Relaxed surfaces of B2Pb2Dy3Er3 (Amm2)

Miller indices refer to the conventional cell with roughly a = 9.6 Å, b = 3.7 Å, c = 13.4 Å. A slab's termination, or an adsorbate's site, needn't be the most stable one. Unless it was free, the lattice is the bulk crystal's, which may come from another functional.

A (102) slab (4 B, 6 Dy, 6 Er and 4 Pb atoms, net moment 3.8 μB), relaxed in r2SCAN with the first 6 atoms held:
20
Lattice="3.8624 0 0 1.9312 11.987 0 0 0 26.362" pbc="T T F"
B 3.862 0.473 11.668
Dy 1.931 10.009 12.555
Pb 1.931 4.356 13.091
Er 3.862 6.974 13.228
Dy 1.931 1.033 13.271
B 1.931 8.162 14.394
Er 1.931 3.707 7.634
Pb 3.862 1.355 7.967
B 3.862 4.522 9.015
Dy 1.931 5.989 9.987
Er 3.862 11.799 10.079
Pb 3.862 8.553 10.364
Er 3.862 2.922 10.908
Er 3.862 3.309 15.41
Dy 3.862 9.349 15.621
Pb 1.931 11.962 15.679
Er 1.931 6.227 16.002
B 1.931 3.816 17.09
Dy 1.931 1.476 17.748
Dy 3.862 4.428 18.498
